Relaxed point defects in GaN (P63mc)

Each is one defect in a periodic cell, named by the atoms that it adds and removes. Nearby atoms may have rearranged, and its site needn't be the most stable one. Unless it was free, the lattice is the bulk crystal's, which may come from another functional.

C in place of one N atom (CGa70N69, charge -1), relaxed in r2SCAN+rVV10:
140
Lattice="9.5291 5.5016 -5.173 3.1764 11.0032 5.173 11.1173 -2.7508 5.173" pbc="T T T"
N 7.918 4.562 -3.224
N 11.137 4.565 -3.226
C 9.527 7.336 -3.224
Ga 6.344 3.661 -2.587
Ga 9.528 3.684 -2.597
Ga 7.957 6.429 -2.593
Ga 11.099 6.431 -2.593
N 1.599 0.913 -0.674
N 6.345 3.661 -0.637
N 9.528 3.668 -0.643
N 12.71 3.663 -0.643
N 15.882 3.666 -0.643
N 7.922 6.407 -0.617
N 11.136 6.408 -0.618
N 14.303 6.416 -0.635
N 9.529 9.19 -0.618
N 12.706 9.169 -0.638
N 11.12 11.929 -0.636
Ga 3.166 1.828 0.007
Ga 6.35 1.831 0.001
Ga 9.527 1.837 -0.012
Ga 12.708 1.834 -0.009
Ga 4.758 4.581 0.002
Ga 7.935 4.583 -0.004
Ga 11.12 4.583 -0.006
Ga 14.295 4.582 -0.002
Ga 17.48 4.579 0.004
Ga 6.348 7.332 -0.004
Ga 9.529 7.336 -0.032
Ga 12.708 7.332 -0.002
Ga 15.891 7.333 0
Ga 7.941 10.09 -0.006
Ga 11.115 10.09 -0.002
Ga 14.293 10.086 -0.006
Ga 12.707 12.846 0
N 4.773 -0.92 1.945
N 6.363 1.833 1.948
N 9.528 1.835 1.934
N 12.708 1.836 1.936
N 15.873 1.83 1.947
N 7.939 4.582 1.949
N 11.114 4.58 1.947
N 14.282 4.584 1.946
N 17.438 4.577 1.948
N 6.348 7.337 1.949
N 9.529 7.336 1.937
N 12.709 7.338 1.949
N 15.884 7.336 1.947
N 19.05 7.364 1.946
N 7.935 10.087 1.947
N 11.12 10.09 1.95
N 14.294 10.088 1.943
N 17.468 10.095 1.942
N 9.521 12.829 1.946
N 12.706 12.84 1.947
N 15.887 12.832 1.942
N 3.207 1.828 1.951
N 1.597 4.616 1.951
N 4.763 4.585 1.951
Ga 4.774 0.915 2.588
Ga 7.948 0.916 2.585
Ga 11.118 0.919 2.571
Ga 14.288 0.915 2.587
Ga 3.164 3.662 2.581
Ga 6.351 3.667 2.584
Ga 9.527 3.665 2.582
Ga 12.7 3.666 2.586
Ga 15.871 3.666 2.586
Ga 4.762 6.419 2.584
Ga 7.943 6.421 2.575
Ga 11.114 6.419 2.573
Ga 14.296 6.418 2.58
Ga 17.483 6.411 2.576
Ga 20.647 6.399 2.579
Ga 6.349 9.171 2.582
Ga 9.526 9.168 2.573
Ga 12.706 9.171 2.58
Ga 15.884 9.169 2.577
Ga 19.058 9.177 2.581
Ga 7.935 11.918 2.586
Ga 11.116 11.924 2.581
Ga 14.294 11.924 2.578
Ga 17.474 11.923 2.579
Ga 15.887 14.668 2.581
N 9.519 -1.84 4.498
N 7.948 0.915 4.532
N 11.12 0.928 4.498
N 14.289 0.914 4.535
N 6.354 3.667 4.534
N 9.53 3.668 4.53
N 12.705 3.668 4.533
N 15.872 3.664 4.536
N 4.765 6.42 4.534
N 7.943 6.419 4.528
N 11.118 6.418 4.525
N 14.295 6.417 4.528
N 17.471 6.416 4.53
N 3.178 9.176 4.532
N 6.354 9.169 4.53
N 9.529 9.17 4.525
N 12.705 9.169 4.527
N 15.883 9.169 4.525
N 19.057 9.175 4.53
N 7.941 11.919 4.533
N 11.116 11.921 4.528
N 14.294 11.92 4.525
N 17.472 11.921 4.525
N 20.645 11.921 4.53
Ga 11.116 -0.917 5.195
Ga 9.543 1.828 5.176
Ga 12.695 1.829 5.18
Ga 7.944 4.585 5.167
Ga 11.118 4.585 5.169
Ga 14.29 4.585 5.174
Ga 6.355 7.338 5.167
Ga 9.532 7.337 5.163
Ga 12.706 7.334 5.161
Ga 15.884 7.333 5.161
Ga 4.766 10.101 5.176
Ga 7.941 10.087 5.169
Ga 11.116 10.088 5.161
Ga 14.293 10.086 5.16
Ga 17.471 10.089 5.164
Ga 20.644 10.089 5.172
Ga 19.058 12.838 5.172
Ga 22.234 12.85 5.178
N 11.118 4.595 7.118
N 14.297 4.596 7.121
N 9.532 7.339 7.113
N 12.707 7.335 7.106
N 15.882 7.336 7.107
N 11.116 10.089 7.107
N 14.293 10.087 7.102
N 17.472 10.09 7.109
Ga 12.705 9.17 7.745
Ga 15.883 9.171 7.745
Ga 12.708 3.679 7.761
Ga 11.12 6.425 7.757
Ga 14.295 6.427 7.758
Ga 9.535 9.171 7.757

C in place of one N atom (CGa70N69, charge +1, atomic moments summing to 1.6 μB), loosely relaxed in r2SCAN+rVV10:
140
Lattice="9.5291 5.5016 -5.173 3.1764 11.0032 5.173 11.1173 -2.7508 5.173" pbc="T T T"
N 7.934 4.586 -3.22
N 11.129 4.563 -3.234
C 9.522 7.354 -3.227
Ga 6.34 3.663 -2.581
Ga 9.53 3.665 -2.589
Ga 7.903 6.417 -2.559
Ga 11.148 6.389 -2.607
N 1.614 0.901 -0.677
N 11.112 6.417 -0.65
N 6.348 3.666 -0.637
N 9.525 3.665 -0.641
N 12.703 3.668 -0.644
N 15.883 3.667 -0.636
N 7.924 6.411 -0.619
N 14.29 6.418 -0.639
N 9.523 9.186 -0.615
N 12.7 9.172 -0.64
N 11.118 11.924 -0.634
Ga 3.184 1.829 -0.014
Ga 6.356 1.831 0.001
Ga 9.529 1.828 -0.006
Ga 12.704 1.832 -0.01
Ga 4.76 4.584 0.001
Ga 7.938 4.573 0.006
Ga 11.112 4.578 -0.007
Ga 14.291 4.584 -0.004
Ga 17.473 4.584 -0.001
Ga 6.339 7.342 0.006
Ga 9.523 7.341 -0.004
Ga 12.705 7.341 -0.005
Ga 15.881 7.337 -0.001
Ga 7.932 10.095 0.009
Ga 11.118 10.093 0.009
Ga 14.294 10.086 -0.001
Ga 12.71 12.837 0
N 4.769 -0.919 1.946
N 3.194 1.832 1.94
N 6.357 1.837 1.948
N 9.53 1.835 1.945
N 12.704 1.836 1.942
N 15.879 1.835 1.947
N 4.758 4.583 1.949
N 7.938 4.583 1.95
N 11.113 4.589 1.941
N 14.283 4.588 1.944
N 17.447 4.584 1.949
N 6.348 7.335 1.949
N 9.526 7.337 1.944
N 12.696 7.336 1.942
N 15.873 7.336 1.946
N 19.04 7.361 1.947
N 14.288 10.085 1.946
N 17.462 10.091 1.944
N 9.531 12.837 1.949
N 12.703 12.838 1.947
N 15.88 12.83 1.943
N 1.582 4.594 1.952
N 7.936 10.089 1.952
N 11.116 10.089 1.953
Ga 4.779 0.909 2.588
Ga 7.943 0.918 2.587
Ga 11.119 0.913 2.569
Ga 14.289 0.916 2.583
Ga 3.168 3.667 2.588
Ga 6.348 3.67 2.589
Ga 9.527 3.668 2.584
Ga 12.698 3.668 2.584
Ga 15.858 3.664 2.592
Ga 4.762 6.418 2.589
Ga 7.938 6.419 2.584
Ga 11.111 6.422 2.587
Ga 14.285 6.421 2.582
Ga 17.461 6.426 2.585
Ga 20.617 6.445 2.614
Ga 6.351 9.169 2.586
Ga 9.526 9.171 2.585
Ga 12.702 9.17 2.586
Ga 15.877 9.172 2.582
Ga 19.05 9.19 2.587
Ga 7.939 11.922 2.587
Ga 11.118 11.92 2.59
Ga 14.292 11.918 2.582
Ga 17.47 11.922 2.58
Ga 15.898 14.656 2.581
N 9.532 -1.835 4.525
N 7.943 0.915 4.537
N 11.119 0.914 4.525
N 14.291 0.915 4.533
N 6.352 3.667 4.535
N 9.532 3.665 4.532
N 12.7 3.664 4.533
N 15.876 3.666 4.536
N 4.765 6.417 4.535
N 7.946 6.415 4.531
N 11.116 6.417 4.534
N 14.286 6.414 4.529
N 17.47 6.419 4.53
N 3.177 9.171 4.536
N 6.361 9.161 4.532
N 9.533 9.166 4.533
N 12.703 9.164 4.534
N 15.882 9.167 4.53
N 19.058 9.172 4.533
N 7.949 11.917 4.534
N 11.117 11.918 4.537
N 14.293 11.917 4.531
N 17.469 11.923 4.529
N 20.649 11.921 4.54
Ga 11.153 -0.943 5.141
Ga 9.531 1.832 5.173
Ga 12.705 1.831 5.176
Ga 7.942 4.583 5.171
Ga 11.116 4.587 5.175
Ga 14.287 4.584 5.172
Ga 6.358 7.329 5.169
Ga 9.53 7.335 5.174
Ga 12.703 7.333 5.171
Ga 15.876 7.331 5.159
Ga 4.777 10.078 5.158
Ga 7.946 10.082 5.169
Ga 11.117 10.083 5.171
Ga 14.292 10.082 5.161
Ga 17.469 10.09 5.161
Ga 20.644 10.085 5.174
Ga 19.055 12.835 5.171
Ga 22.237 12.837 5.173
N 11.115 4.59 7.123
N 14.291 4.582 7.12
N 9.531 7.337 7.122
N 12.706 7.332 7.121
N 15.88 7.325 7.105
N 11.119 10.088 7.122
N 14.299 10.082 7.113
N 17.476 10.09 7.108
Ga 12.708 9.168 7.745
Ga 15.894 9.159 7.73
Ga 12.699 3.679 7.767
Ga 11.116 6.423 7.764
Ga 14.294 6.418 7.758
Ga 9.533 9.168 7.761

C in place of one N atom (CGa70N69, atomic moments summing to 0.8 μB), relaxed in r2SCAN+rVV10:
140
Lattice="9.5291 5.5016 -5.173 3.1764 11.0032 5.173 11.1173 -2.7508 5.173" pbc="T T T"
N 11.137 4.542 -3.235
N 7.94 4.586 -3.222
C 9.546 7.346 -3.245
Ga 6.347 3.666 -2.582
Ga 9.535 3.662 -2.593
Ga 11.105 6.368 -2.584
Ga 7.93 6.414 -2.542
N 1.602 0.906 -0.677
N 6.35 3.666 -0.636
N 9.528 3.665 -0.645
N 12.708 3.664 -0.644
N 15.886 3.669 -0.634
N 7.925 6.409 -0.609
N 11.12 6.404 -0.629
N 14.292 6.416 -0.638
N 9.519 9.176 -0.627
N 12.697 9.164 -0.64
N 11.116 11.919 -0.638
Ga 3.166 1.828 -0.008
Ga 6.349 1.831 0
Ga 9.523 1.83 -0.013
Ga 12.708 1.832 -0.013
Ga 4.758 4.581 0.001
Ga 7.942 4.573 0.008
Ga 11.118 4.577 0
Ga 14.292 4.583 -0.002
Ga 17.481 4.585 -0.002
Ga 6.343 7.341 0.007
Ga 9.532 7.335 -0.007
Ga 12.7 7.33 -0.003
Ga 15.881 7.334 -0.002
Ga 7.935 10.091 -0.001
Ga 11.11 10.083 -0.002
Ga 14.287 10.082 -0.003
Ga 12.705 12.837 -0.002
N 4.771 -0.923 1.946
N 3.171 1.823 1.944
N 6.346 1.83 1.949
N 9.522 1.833 1.931
N 12.708 1.835 1.932
N 15.881 1.833 1.948
N 1.571 4.586 1.946
N 4.752 4.579 1.95
N 11.115 4.577 1.947
N 14.291 4.583 1.947
N 9.525 7.334 1.946
N 12.701 7.334 1.945
N 15.873 7.334 1.946
N 19.028 7.376 1.939
N 7.933 10.09 1.947
N 11.113 10.085 1.946
N 14.286 10.083 1.945
N 17.459 10.096 1.941
N 9.527 12.838 1.947
N 12.7 12.832 1.945
N 15.883 12.825 1.941
N 7.935 4.577 1.952
N 17.467 4.583 1.95
N 6.343 7.335 1.952
Ga 4.759 0.908 2.588
Ga 7.941 0.917 2.584
Ga 11.115 0.924 2.566
Ga 14.288 0.915 2.583
Ga 3.155 3.658 2.583
Ga 6.344 3.664 2.588
Ga 9.526 3.662 2.584
Ga 12.701 3.662 2.586
Ga 15.874 3.665 2.591
Ga 4.757 6.415 2.588
Ga 7.937 6.417 2.579
Ga 11.112 6.414 2.578
Ga 14.287 6.418 2.583
Ga 17.467 6.426 2.58
Ga 20.592 6.434 2.59
Ga 6.346 9.172 2.584
Ga 9.522 9.168 2.579
Ga 12.699 9.166 2.583
Ga 15.878 9.17 2.579
Ga 19.048 9.192 2.581
Ga 7.934 11.922 2.586
Ga 11.113 11.916 2.583
Ga 14.292 11.918 2.579
Ga 17.473 11.923 2.578
Ga 15.895 14.653 2.581
N 9.532 -1.834 4.518
N 7.94 0.916 4.533
N 11.115 0.934 4.498
N 14.291 0.916 4.532
N 6.348 3.666 4.535
N 9.526 3.672 4.53
N 12.705 3.669 4.534
N 15.878 3.666 4.538
N 4.762 6.414 4.535
N 7.941 6.418 4.528
N 11.115 6.418 4.528
N 14.288 6.415 4.529
N 17.468 6.418 4.529
N 3.178 9.167 4.533
N 6.356 9.164 4.53
N 9.527 9.167 4.529
N 12.701 9.167 4.53
N 15.881 9.169 4.527
N 19.058 9.173 4.529
N 7.941 11.92 4.533
N 11.111 11.917 4.529
N 14.293 11.919 4.527
N 17.474 11.922 4.525
N 20.651 11.922 4.539
Ga 11.14 -0.903 5.157
Ga 9.533 1.836 5.164
Ga 12.695 1.83 5.166
Ga 7.938 4.586 5.167
Ga 11.114 4.586 5.169
Ga 14.288 4.584 5.173
Ga 6.353 7.333 5.168
Ga 9.528 7.335 5.169
Ga 12.701 7.333 5.166
Ga 15.876 7.332 5.159
Ga 4.77 10.09 5.164
Ga 7.94 10.085 5.17
Ga 11.113 10.085 5.166
Ga 14.29 10.084 5.159
Ga 17.47 10.09 5.159
Ga 20.645 10.086 5.171
Ga 19.059 12.837 5.172
Ga 22.242 12.845 5.17
N 11.114 4.595 7.119
N 14.286 4.582 7.122
N 9.533 7.339 7.119
N 12.707 7.338 7.114
N 15.878 7.331 7.103
N 11.119 10.087 7.114
N 14.297 10.089 7.104
N 17.472 10.09 7.105
Ga 12.711 9.174 7.748
Ga 15.885 9.167 7.738
Ga 12.693 3.669 7.761
Ga 11.121 6.426 7.761
Ga 14.293 6.421 7.757
Ga 9.536 9.17 7.761
